Relaxed structures from a DFT study of these cases:
- Mo vacancy in Al5Mo (R-3c)
- Al vacancy in Al5Mo (R-3c)
- Mo on Al's site in Al5Mo (R-3c)
- interstitial Mo in Al5Mo (R-3c)
- interstitial Al in Al5Mo (R-3c)
- Al on Mo's site in Al5Mo (R-3c)

They can include metastable forms and reference structures, such as a clean host or a free molecule. Learned potentials proposed many of the starting structures, and made any amorphous part.

A periodic cell (Al159Mo32), relaxed in r2SCAN:
191
Lattice="-9.8072 5.6622 8.7385 9.8072 5.6622 8.7385 0 11.3244 -8.7385" pbc="T T T"
Mo -0.002 11.324 -8.732
Al 1.575 11.277 -6.513
Al -0.779 12.729 -6.54
Al -0.004 8.519 -4.429
Al -2.451 12.664 -4.394
Al 2.43 12.722 -4.428
Mo -0.006 14.145 -4.369
Al -0.124 11.299 -4.191
Al 0.834 4.3 -2.181
Al -1.616 5.646 -2.184
Al 0.743 7.105 -2.191
Al 3.287 8.541 -2.182
Al -1.586 8.721 -2.202
Al -3.975 9.923 -2.198
Al 0.867 9.893 -2.181
Al 3.239 11.324 -2.185
Al -3.975 12.725 -2.171
Al 0.867 12.756 -2.189
Al 5.746 12.785 -2.185
Al -1.586 13.928 -2.168
Al -6.485 14.094 -2.176
Al 3.287 14.108 -2.187
Al -4.12 15.548 -2.178
Al 0.743 15.544 -2.178
Al -0.124 11.35 -0.179
Al -0.003 2.831 -0.06
Al -2.442 7.124 -0.09
Al 2.441 7.083 -0.066
Al -4.893 11.337 -0.063
Al 4.907 11.325 -0.06
Al -7.354 15.57 -0.058
Al -2.442 15.551 -0.076
Al 2.446 15.57 -0.066
Al 7.353 15.568 -0.074
Mo -2.452 4.245 0.004
Mo 2.447 4.245 0.002
Mo -0.006 8.503 0
Mo 4.901 8.493 -0.002
Al -2.451 9.985 0.025
Mo 2.473 12.752 0.005
Al -0.008 5.67 0.06
Al 2.43 9.926 0.058
Mo -2.489 12.786 0.083
Al -0.004 14.13 0.06
Al -4.902 14.155 0.067
Al 4.895 14.156 0.06
Al 1.575 11.372 2.144
Al -3.279 2.859 2.206
Al 1.604 2.868 2.19
Al -0.844 4.203 2.187
Al 4.055 4.2 2.187
Al -3.211 5.662 2.185
Al 1.679 5.662 2.185
Al -5.736 7.123 2.185
Al -0.844 7.121 2.182
Al 4.055 7.124 2.182
Al -3.279 8.465 2.163
Al 1.604 8.457 2.179
Al 6.509 8.453 2.187
Al -5.672 9.912 2.185
Al -0.779 9.92 2.171
Al 4.127 9.915 2.176
Al -8.196 11.368 2.186
Al -3.301 11.368 2.204
Al 6.515 11.368 2.189
Al -5.739 12.702 2.185
Al -0.845 12.704 2.189
Al 4.055 12.697 2.184
Al 8.963 12.705 2.189
Al 6.576 14.143 2.168
Al -8.126 14.151 2.188
Al -3.231 14.168 2.201
Al 1.681 14.16 2.181
Al -5.752 15.614 2.185
Al -0.844 15.606 2.18
Al 4.068 15.609 2.185
Al 8.962 15.607 2.18
Al -3.292 16.943 2.18
Al 1.611 16.943 2.184
Al 6.506 16.943 2.165
Al -5.68 18.396 2.193
Al 4.135 18.399 2.184
Al -4.892 5.653 4.308
Al -0.008 5.654 4.309
Al 4.899 5.664 4.305
Al -7.356 9.908 4.31
Al -2.451 9.904 4.307
Al 2.447 9.922 4.295
Al 7.356 9.918 4.31
Al -4.912 14.155 4.309
Al 0.001 14.159 4.306
Al 4.905 14.156 4.303
Mo 7.318 15.525 4.286
Al -2.452 18.402 4.305
Al 2.459 18.399 4.309
Mo 4.901 2.832 4.371
Al 2.441 4.242 4.435
Mo -7.354 7.076 4.37
Mo -2.452 7.079 4.365
Mo 2.447 7.079 4.367
Mo 7.356 7.078 4.37
Al -4.901 8.491 4.431
Al -0.003 8.494 4.429
Al 4.9 8.499 4.429
Mo -4.909 11.321 4.378
Mo -0.002 11.325 4.363
Mo 4.9 11.319 4.365
Mo 9.807 11.324 4.367
Al -7.361 12.741 4.435
Al -2.455 12.743 4.444
Al 2.453 12.741 4.428
Al 7.365 12.76 4.446
Mo -7.334 15.559 4.364
Mo -2.45 15.577 4.374
Mo 2.446 15.573 4.367
Al -4.9 16.986 4.429
Al 0.003 16.988 4.431
Al 4.914 16.974 4.432
Mo 4.899 19.811 4.372
Al -2.442 4.201 4.46
Al 5.667 4.249 6.549
Al 0.845 9.952 6.55
Al 5.687 12.763 6.548
Al 3.322 14.217 6.545
Al -6.505 5.698 6.554
Al -1.616 5.678 6.553
Al 3.286 5.704 6.551
Al 8.2 5.71 6.553
Al -8.963 7.035 6.558
Al -4.061 7.026 6.553
Al 0.834 7.024 6.55
Al 5.745 7.039 6.551
Al -6.59 8.49 6.557
Al -1.685 8.482 6.555
Al 3.217 8.497 6.55
Al 8.122 8.505 6.553
Al -4.062 9.948 6.557
Al 5.746 9.961 6.555
Al -6.521 11.283 6.557
Al -1.607 11.277 6.555
Al 3.302 11.289 6.553
Al -4.141 12.737 6.558
Al 0.775 12.743 6.551
Al -1.605 14.2 6.557
Al -4.061 15.526 6.554
Al 0.852 15.529 6.555
Al -1.68 16.987 6.554
Al 3.244 16.987 6.554
Al 0.852 18.444 6.553
Al -1.605 19.773 6.551
Al 0.775 21.231 6.557
Mo -4.908 5.667 8.742
Mo 0 5.663 8.74
Mo 4.898 5.666 8.73
Al -4.907 8.488 8.678
Al 0.002 8.492 8.675
Al 4.907 8.496 8.677
Mo -2.451 9.908 8.738
Mo 2.453 9.911 8.737
Al -2.453 12.739 8.678
Al 2.459 12.748 8.672
Mo 0.001 14.154 8.738
Mo 4.899 14.162 8.735
Al 0.003 16.985 8.677
Mo -2.45 18.397 8.734
Mo 2.446 18.4 8.741
Al -7.36 7.065 8.813
Al -2.451 7.069 8.797
Al 2.452 7.078 8.798
Al 7.356 7.082 8.801
Al -4.908 11.322 8.803
Al 0.005 11.326 8.8
Al 4.916 11.334 8.8
Al -2.452 15.571 8.803
Al 2.459 15.575 8.798
Al 0.001 19.814 8.802
Al -0.766 7.078 10.923
Al -3.298 8.534 10.92
Al 1.613 8.536 10.924
Al -0.842 9.865 10.922
Al 4.071 9.864 10.923
Al -3.22 11.324 10.923
Al 1.692 11.324 10.923
Al -0.842 12.783 10.924
Al 1.613 14.112 10.922
Al -0.766 15.571 10.924
Al 0.005 11.323 13.047
Mo 0.001 8.495 13.108
Al -2.453 9.909 13.168
Al 2.459 9.901 13.174
Al 0.002 14.156 13.171

A periodic cell (Al160Mo31), relaxed in r2SCAN:
191
Lattice="-9.8072 5.6622 8.7385 9.8072 5.6622 8.7385 0 11.3244 -8.7385" pbc="T T T"
Al -0.782 9.953 -6.533
Al 1.613 11.24 -6.508
Al -0.031 8.467 -4.439
Al -2.454 12.741 -4.427
Al 2.445 12.78 -4.439
Al -0.038 11.338 -4.299
Al 0.85 4.308 -2.187
Al -1.599 5.633 -2.183
Al 0.797 7.13 -2.205
Al -1.617 8.546 -2.173
Al 0.88 9.848 -2.231
Al -1.714 11.32 -2.172
Al 3.185 11.3 -2.231
Al 0.873 12.731 -2.205
Al -4.072 12.793 -2.177
Al 5.757 12.811 -2.172
Al -6.518 14.124 -2.175
Al -1.597 14.097 -2.187
Al 3.306 14.114 -2.173
Al 0.774 15.555 -2.183
Al 0.002 2.841 -0.074
Al -2.452 7.082 -0.056
Al 2.463 7.09 -0.066
Al -4.914 11.345 -0.055
Al 0.005 11.309 -0.066
Al 4.888 11.328 -0.066
Al -2.445 15.565 -0.074
Al 2.455 15.569 -0.056
Al 7.379 15.57 -0.055
Mo 0.001 0.008 -0.004
Mo 2.452 4.247 0
Mo -2.451 4.251 -0.002
Mo -4.907 8.497 0.002
Mo -0.007 8.498 0.004
Mo 4.903 8.485 0.004
Al 2.452 9.909 -0.002
Mo -2.452 12.74 0
Mo 2.459 12.743 0.004
Mo 7.355 12.74 0
Al -7.355 15.571 0.002
Mo 0.003 16.983 -0.002
Al 0.012 5.682 0.055
Al -2.459 9.915 0.074
Al 0.011 14.135 0.055
Al -4.908 14.171 0.066
Al 4.913 14.158 0.074
Al -0.763 1.427 2.173
Al -3.29 2.876 2.182
Al 1.591 2.898 2.172
Al -0.841 4.22 2.179
Al 4.054 4.185 2.187
Al -3.22 5.666 2.186
Al 1.687 5.676 2.177
Al -5.746 7.125 2.185
Al -0.84 7.125 2.186
Al 4.06 7.119 2.186
Al -3.297 8.454 2.188
Al 1.617 8.46 2.175
Al 6.509 8.45 2.186
Al -5.678 9.925 2.183
Al -0.769 9.911 2.186
Al 4.124 9.911 2.175
Al -3.306 11.383 2.187
Al 1.614 11.356 2.175
Al 6.5 11.363 2.177
Al -5.777 12.749 2.205
Al -0.832 12.687 2.177
Al 4.064 12.697 2.186
Al -8.089 14.18 2.231
Al -3.189 14.16 2.172
Al 1.687 14.152 2.186
Al 6.608 14.158 2.187
Al -5.784 15.632 2.231
Al -0.828 15.604 2.179
Al 4.067 15.615 2.188
Al -3.286 16.934 2.173
Al 1.613 16.942 2.186
Al 6.531 16.942 2.183
Al -5.701 18.35 2.205
Al -0.768 18.398 2.182
Al 4.14 18.4 2.185
Al -4.906 5.662 4.313
Al 0.004 5.661 4.308
Al 4.904 5.659 4.307
Al -7.355 9.906 4.311
Al -2.454 9.91 4.307
Al 2.452 9.909 4.306
Al 7.354 9.913 4.308
Al -4.866 14.142 4.299
Al -0.003 14.153 4.308
Al 4.906 14.157 4.307
Al -2.45 18.404 4.311
Al 2.453 18.404 4.313
Mo -4.901 2.831 4.365
Mo -0.004 2.84 4.368
Mo 4.909 2.839 4.371
Al -2.449 4.245 4.432
Al 2.451 4.249 4.427
Mo -2.452 7.078 4.369
Mo 2.453 7.075 4.374
Mo 7.355 7.078 4.369
Al -4.908 8.494 4.431
Al 0.002 8.493 4.426
Al 4.903 8.495 4.426
Mo -4.899 11.315 4.371
Mo -0.003 11.325 4.374
Mo 4.905 11.327 4.374
Mo 9.802 11.316 4.368
Al -7.348 12.7 4.439
Al -2.449 12.739 4.427
Al 2.45 12.738 4.426
Al 7.353 12.738 4.427
Mo -2.442 15.57 4.368
Mo 2.452 15.571 4.369
Mo 7.346 15.572 4.371
Al -4.873 17.013 4.439
Al -0.003 16.985 4.432
Al 4.907 16.99 4.431
Al -6.517 14.24 6.508
Al -4.122 15.527 6.533
Al -4.135 4.244 6.553
Al 5.687 4.254 6.559
Al -6.521 5.696 6.563
Al -1.607 5.701 6.551
Al 3.297 5.703 6.556
Al -8.964 7.037 6.553
Al -4.064 7.031 6.553
Al 0.843 7.03 6.553
Al 5.748 7.037 6.552
Al -6.591 8.479 6.562
Al -1.684 8.49 6.552
Al 3.22 8.494 6.554
Al 8.125 8.498 6.551
Al -4.063 9.935 6.559
Al 0.842 9.951 6.554
Al 5.749 9.955 6.553
Al -6.494 11.257 6.567
Al -1.614 11.28 6.556
Al 3.293 11.282 6.554
Al -4.14 12.729 6.565
Al 0.763 12.742 6.553
Al 5.672 12.744 6.556
Al -1.627 14.201 6.555
Al 3.291 14.2 6.552
Al 0.837 15.528 6.551
Al 5.732 15.538 6.559
Al -1.704 16.984 6.552
Al 3.217 16.991 6.553
Al 0.84 18.446 6.553
Al -1.596 19.779 6.562
Al 0.78 21.232 6.563
Mo -4.897 5.658 8.734
Mo 4.908 5.663 8.741
Al -4.916 8.474 8.683
Al 0 8.491 8.677
Al 4.905 8.494 8.677
Mo -2.453 9.904 8.741
Mo 2.452 9.909 8.739
Al -2.455 12.738 8.682
Al 2.45 12.741 8.677
Mo -0.005 14.154 8.736
Al -0.009 16.984 8.665
Mo 2.445 18.399 8.734
Al -7.367 7.066 8.804
Al -2.452 7.074 8.795
Al 2.454 7.077 8.8
Al 7.359 7.079 8.795
Al -4.906 11.315 8.812
Al -0.002 11.323 8.8
Al 4.904 11.327 8.8
Al -2.475 15.572 8.794
Al 2.449 15.573 8.795
Al 0.016 19.814 8.804
Al -3.304 8.522 10.922
Al 1.61 8.536 10.923
Al -0.846 9.863 10.924
Al 4.061 9.867 10.923
Al -3.222 11.32 10.926
Al 1.684 11.324 10.923
Al -0.845 12.781 10.925
Al 1.606 14.115 10.921
Al -0.783 15.564 10.918
Al 1.598 17.028 10.912
Al -0.853 18.331 10.91
Mo -0.002 8.491 13.103
Al 0.001 11.322 13.051
Mo 2.451 12.743 13.103
Al -2.451 9.905 13.169
Al 2.452 9.909 13.171
Al 0 14.159 13.17
Al -1.605 11.368 15.291

A periodic cell (Al161Mo31), relaxed in r2SCAN:
192
Lattice="-9.8072 5.6622 8.7385 9.8072 5.6622 8.7385 0 11.3244 -8.7385" pbc="T T T"
Al -0.798 9.949 -6.55
Al 1.602 11.289 -6.569
Al -0.046 8.462 -4.433
Mo -2.44 9.908 -4.366
Al 2.452 9.909 -4.369
Al -2.458 12.743 -4.427
Al 2.447 12.795 -4.433
Mo 0.006 14.145 -4.373
Mo 4.897 14.145 -4.366
Al -0.05 11.348 -4.305
Al 0.849 4.307 -2.187
Al -1.6 5.63 -2.184
Al 0.792 7.115 -2.188
Al -1.63 8.536 -2.166
Al 3.302 8.529 -2.169
Al 0.832 9.863 -2.169
Al -1.712 11.321 -2.164
Al 3.222 11.335 -2.169
Al 0.862 12.744 -2.188
Al -4.067 12.788 -2.182
Al 5.756 12.809 -2.164
Al -6.515 14.117 -2.187
Al -1.598 14.098 -2.187
Al 3.304 14.131 -2.166
Al 0.772 15.557 -2.184
Al 0 2.841 -0.074
Al -2.454 7.077 -0.052
Al -4.912 11.337 -0.058
Al -2.443 15.567 -0.074
Al 2.452 15.573 -0.052
Al 7.371 15.572 -0.058
Mo 2.452 4.247 0
Mo -2.45 4.252 -0.004
Al 2.455 7.074 -0.045
Mo -4.907 8.497 0.004
Mo -0.005 8.498 0.01
Mo 4.902 8.486 0.01
Al 2.452 9.909 0.038
Al -0.004 11.324 -0.045
Al 4.905 11.329 -0.045
Mo -2.452 12.74 0
Mo 2.459 12.742 0.01
Mo 7.355 12.74 0
Al -4.899 14.156 0.045
Al -7.355 15.571 -0.038
Al 0.007 5.676 0.058
Al -2.46 9.913 0.074
Al 0.008 14.143 0.058
Al 4.912 14.161 0.074
Al -0.778 1.433 2.166
Al -3.293 2.877 2.179
Al 1.593 2.896 2.164
Al -0.842 4.214 2.182
Al 4.055 4.186 2.187
Al -3.219 5.663 2.186
Al 1.686 5.669 2.182
Al -5.746 7.125 2.184
Al -0.842 7.124 2.188
Al 4.061 7.118 2.191
Al 6.51 8.449 2.188
Al -3.297 8.452 2.188
Al 1.613 8.454 2.187
Al -5.676 9.922 2.184
Al -0.769 9.91 2.191
Al 4.131 9.91 2.187
Al -3.306 11.382 2.187
Al 1.612 11.363 2.187
Al 6.506 11.365 2.182
Al -5.765 12.736 2.188
Al -0.837 12.692 2.182
Al 4.064 12.698 2.191
Al -8.125 14.145 2.169
Al -3.192 14.159 2.164
Al 1.687 14.154 2.188
Al 6.606 14.158 2.187
Al -5.736 15.617 2.169
Al -0.833 15.608 2.182
Al 4.065 15.616 2.188
Al -3.273 16.944 2.166
Al 1.61 16.943 2.186
Al 6.527 16.941 2.184
Al -5.695 18.365 2.188
Al -4.904 5.663 4.309
Al 0.003 5.66 4.31
Al 4.904 5.658 4.309
Al -7.355 9.902 4.311
Al -2.456 9.911 4.309
Al 2.452 9.909 4.314
Al 7.356 9.912 4.31
Al -4.853 14.132 4.305
Al -0.003 14.155 4.31
Al 4.908 14.158 4.309
Al -2.446 18.406 4.311
Al 2.453 18.402 4.309
Mo -4.899 2.829 4.363
Al -2.448 4.244 4.429
Al 2.451 4.253 4.427
Mo -2.452 7.078 4.369
Mo 2.453 7.073 4.375
Mo 7.355 7.078 4.369
Al -4.906 8.496 4.428
Al 0.001 8.493 4.429
Al 4.904 8.494 4.429
Mo -9.801 11.335 4.366
Mo -4.909 11.335 4.373
Mo -0.005 11.326 4.375
Mo 4.908 11.328 4.375
Al -7.351 12.684 4.433
Al -2.446 12.737 4.427
Al 2.451 12.74 4.429
Al 7.35 12.736 4.427
Mo -2.464 15.572 4.366
Mo 2.452 15.571 4.369
Al -4.858 17.018 4.433
Al -0.004 16.984 4.429
Al 4.907 16.988 4.428
Al -4.134 4.245 6.548
Al 0.84 18.444 6.548
Al 5.681 4.252 6.557
Al -6.517 5.701 6.551
Al -1.607 5.703 6.551
Al 3.297 5.706 6.559
Al -4.062 7.032 6.551
Al 0.843 7.03 6.554
Al 5.747 7.035 6.552
Al -6.589 8.486 6.557
Al -1.685 8.492 6.552
Al 3.219 8.493 6.555
Al 8.123 8.497 6.551
Al -4.062 9.941 6.557
Al 0.843 9.952 6.555
Al 5.749 9.955 6.554
Al -6.496 11.259 6.574
Al -1.61 11.278 6.559
Al 3.294 11.281 6.555
Al -4.125 12.722 6.572
Al 0.764 12.742 6.554
Al 5.669 12.742 6.559
Al -1.624 14.201 6.555
Al 3.293 14.199 6.552
Al -4.105 15.531 6.55
Al 0.839 15.527 6.551
Al 5.737 15.534 6.557
Al -1.702 16.984 6.552
Al 3.217 16.988 6.551
Al -1.603 19.777 6.557
Mo -9.806 5.669 8.729
Mo -4.898 5.657 8.729
Mo 0.004 5.658 8.735
Mo 4.909 5.664 8.742
Al -4.911 8.48 8.681
Al 0.001 8.492 8.678
Al 4.905 8.495 8.678
Mo -2.453 9.904 8.742
Mo 2.452 9.909 8.739
Al -2.45 12.739 8.687
Al 2.45 12.74 8.678
Mo -0.005 14.154 8.735
Al -0.008 16.982 8.665
Mo 2.445 18.4 8.729
Al -7.358 7.081 8.784
Al -2.45 7.078 8.79
Al 2.454 7.077 8.799
Al 7.354 7.079 8.79
Al -4.903 11.315 8.812
Al -0.001 11.323 8.799
Al 4.903 11.326 8.799
Al -2.467 15.57 8.796
Al 2.451 15.569 8.79
Al -0.002 19.814 8.784
Al -0.765 7.076 10.918
Al 4.14 7.076 10.923
Al -3.303 8.526 10.922
Al 1.609 8.537 10.922
Al -0.846 9.863 10.923
Al 4.061 9.865 10.922
Al -3.22 11.321 10.926
Al 1.685 11.324 10.922
Al -0.843 12.783 10.925
Al 1.607 14.112 10.918
Al -0.777 15.566 10.92
Al 1.599 17.012 10.905
Al -0.853 18.333 10.903
Al 0 11.323 13.048
Mo -0.004 8.49 13.102
Mo 2.451 12.745 13.102
Al -2.453 9.906 13.167
Al 2.452 9.909 13.163
Al 0 14.16 13.168
Al 0.773 9.908 15.29
Al -1.607 11.369 15.289
Al 0.842 12.699 15.286

A periodic cell (Al159Mo33), relaxed in r2SCAN:
192
Lattice="-9.8072 5.6622 8.7385 9.8072 5.6622 8.7385 0 11.3244 -8.7385" pbc="T T T"
Al -0.768 12.723 -6.562
Al 1.604 11.279 -6.546
Mo 0.003 5.66 -4.359
Al 0 8.493 -4.398
Mo -2.455 9.907 -4.359
Mo 2.452 9.912 -4.359
Al -2.454 12.733 -4.43
Al 2.453 12.737 -4.428
Mo -0.002 14.145 -4.375
Al -0.005 11.308 -4.317
Al 0.839 4.285 -2.186
Al -1.611 5.62 -2.182
Al 0.768 7.076 -2.179
Al -1.612 8.537 -2.179
Al 3.293 8.535 -2.182
Al -4.065 9.871 -2.186
Al 0.843 9.867 -2.179
Al -1.683 11.325 -2.182
Al 3.225 11.325 -2.186
Al -4.064 12.772 -2.189
Al 0.846 12.777 -2.187
Al -1.611 14.107 -2.186
Al 3.3 14.112 -2.188
Al -4.138 15.567 -2.187
Al 0.767 15.567 -2.188
Al 5.696 15.555 -2.185
Al 0 2.833 -0.064
Al -2.453 7.077 -0.06
Al 2.453 7.077 -0.06
Al -4.902 11.324 -0.064
Al 0 11.326 -0.06
Al 4.902 11.324 -0.064
Al -7.366 15.556 -0.054
Al -2.452 15.57 -0.062
Al 2.454 15.569 -0.064
Al 7.374 15.569 -0.054
Mo -0.002 0.039 -0.016
Mo -2.453 4.246 0.004
Mo 2.452 4.245 0.001
Mo -4.905 8.494 0.001
Mo 0 8.493 0.006
Mo 4.904 8.492 0.004
Mo -7.321 12.723 -0.016
Mo -2.451 12.741 0.004
Mo 2.453 12.741 0.001
Mo 7.323 12.719 -0.016
Mo -4.917 16.98 -0.004
Mo 0.001 16.983 -0.004
Mo 4.916 16.979 -0.004
Al 0 5.657 0.065
Al -2.456 9.911 0.065
Al 2.456 9.912 0.065
Al -4.897 14.154 0.059
Al -0.001 14.156 0.06
Al 4.901 14.155 0.057
Al 1.611 2.866 2.184
Al -0.844 4.201 2.186
Al -3.223 5.66 2.189
Al 1.687 5.661 2.187
Al -0.845 7.119 2.186
Al 4.065 7.119 2.189
Al -3.297 8.448 2.187
Al 1.613 8.448 2.186
Al -5.679 9.912 2.184
Al -0.767 9.912 2.186
Al 4.139 9.909 2.186
Al -8.197 11.373 2.193
Al -3.295 11.37 2.186
Al 1.609 11.371 2.187
Al 6.529 11.375 2.177
Al -5.76 12.706 2.177
Al -0.843 12.701 2.189
Al 4.068 12.702 2.184
Al -8.144 14.163 2.181
Al -3.225 14.159 2.187
Al 1.686 14.157 2.183
Al 6.593 14.152 2.193
Al -5.761 15.606 2.188
Al -0.843 15.62 2.186
Al 4.066 15.612 2.183
Al 8.969 15.592 2.181
Al -3.305 16.945 2.184
Al 1.61 16.947 2.185
Al 6.528 16.935 2.188
Al 4.14 18.392 2.184
Al -4.918 5.657 4.308
Al -0.001 5.658 4.308
Al 4.915 5.653 4.308
Al -7.359 9.909 4.31
Al -2.455 9.912 4.308
Al 2.456 9.91 4.308
Al 7.363 9.91 4.308
Al -4.908 14.161 4.308
Al 0.003 14.17 4.308
Al 4.906 14.158 4.31
Al -2.444 18.412 4.313
Al 2.44 18.404 4.313
Al -2.456 4.242 4.43
Al 2.455 4.242 4.429
Mo -2.456 7.076 4.372
Mo 2.455 7.075 4.372
Al -4.909 8.493 4.429
Al 0 8.493 4.434
Al 4.91 8.492 4.43
Mo -4.912 11.332 4.364
Mo 0.001 11.329 4.372
Mo 4.914 11.328 4.364
Al -2.454 12.746 4.43
Al 2.454 12.745 4.429
Al 7.372 12.744 4.422
Al -7.368 12.752 4.422
Mo -2.451 15.575 4.365
Mo 2.456 15.571 4.361
Al -4.906 16.985 4.426
Al 0.007 17.009 4.443
Al 4.906 16.986 4.426
Al 8.134 8.497 6.55
Al -4.07 15.535 6.55
Al -1.698 16.98 6.54
Al 3.208 16.991 6.543
Al -4.052 18.453 6.543
Al 3.307 19.766 6.54
Al -6.54 5.692 6.553
Al -1.61 5.704 6.552
Al 3.305 5.699 6.554
Al -4.072 7.028 6.554
Al 0.847 7.03 6.553
Al 5.75 7.036 6.552
Al -6.591 8.488 6.551
Al -1.69 8.491 6.553
Al 3.221 8.494 6.552
Al -4.065 9.954 6.551
Al 0.844 9.958 6.553
Al 5.752 9.953 6.552
Al -6.52 11.281 6.551
Al -1.611 11.282 6.552
Al 3.298 11.284 6.551
Al -4.14 12.744 6.552
Al 5.674 12.746 6.551
Al 0.767 12.753 6.554
Al -1.613 14.202 6.552
Al 3.291 14.204 6.551
Al 0.844 15.557 6.553
Al 0.804 18.491 6.601
Al -1.551 19.785 6.601
Al 0.747 21.178 6.601
Al -4.906 8.493 8.675
Al 0 8.493 8.673
Al 4.905 8.493 8.676
Mo -2.456 9.91 8.735
Mo 2.455 9.912 8.735
Al -2.453 12.741 8.676
Al 2.452 12.743 8.675
Mo 0.001 14.17 8.735
Al -0.008 17.003 8.685
Al -7.355 7.08 8.796
Al -2.459 7.075 8.799
Al 2.457 7.073 8.799
Al 7.354 7.084 8.798
Al -4.903 11.325 8.798
Al 0.001 11.332 8.799
Al 4.904 11.324 8.798
Al -2.456 15.566 8.798
Al 2.454 15.569 8.796
Mo 0 19.818 8.879
Al -5.675 7.075 10.921
Al -0.772 7.077 10.913
Al -3.291 8.535 10.923
Al 1.612 8.533 10.913
Al 6.513 8.53 10.925
Al -5.745 9.864 10.921
Al -0.841 9.87 10.913
Al 4.057 9.862 10.924
Al -3.214 11.323 10.924
Al 1.681 11.323 10.923
Al -0.835 12.791 10.922
Al 4.06 12.784 10.921
Al -3.288 14.116 10.925
Al 1.609 14.117 10.921
Al -0.767 15.588 10.927
Al -0.825 18.373 10.919
Mo -4.905 8.49 13.099
Mo 0 8.493 13.07
Mo 4.9 8.492 13.104
Al 0.004 11.313 13.051
Mo -2.449 12.738 13.104
Mo 2.45 12.743 13.099
Al -2.436 9.892 13.182
Al 2.429 9.904 13.182
Al 0 14.158 13.165
Al -1.609 11.383 15.278
Al 0.844 12.685 15.281
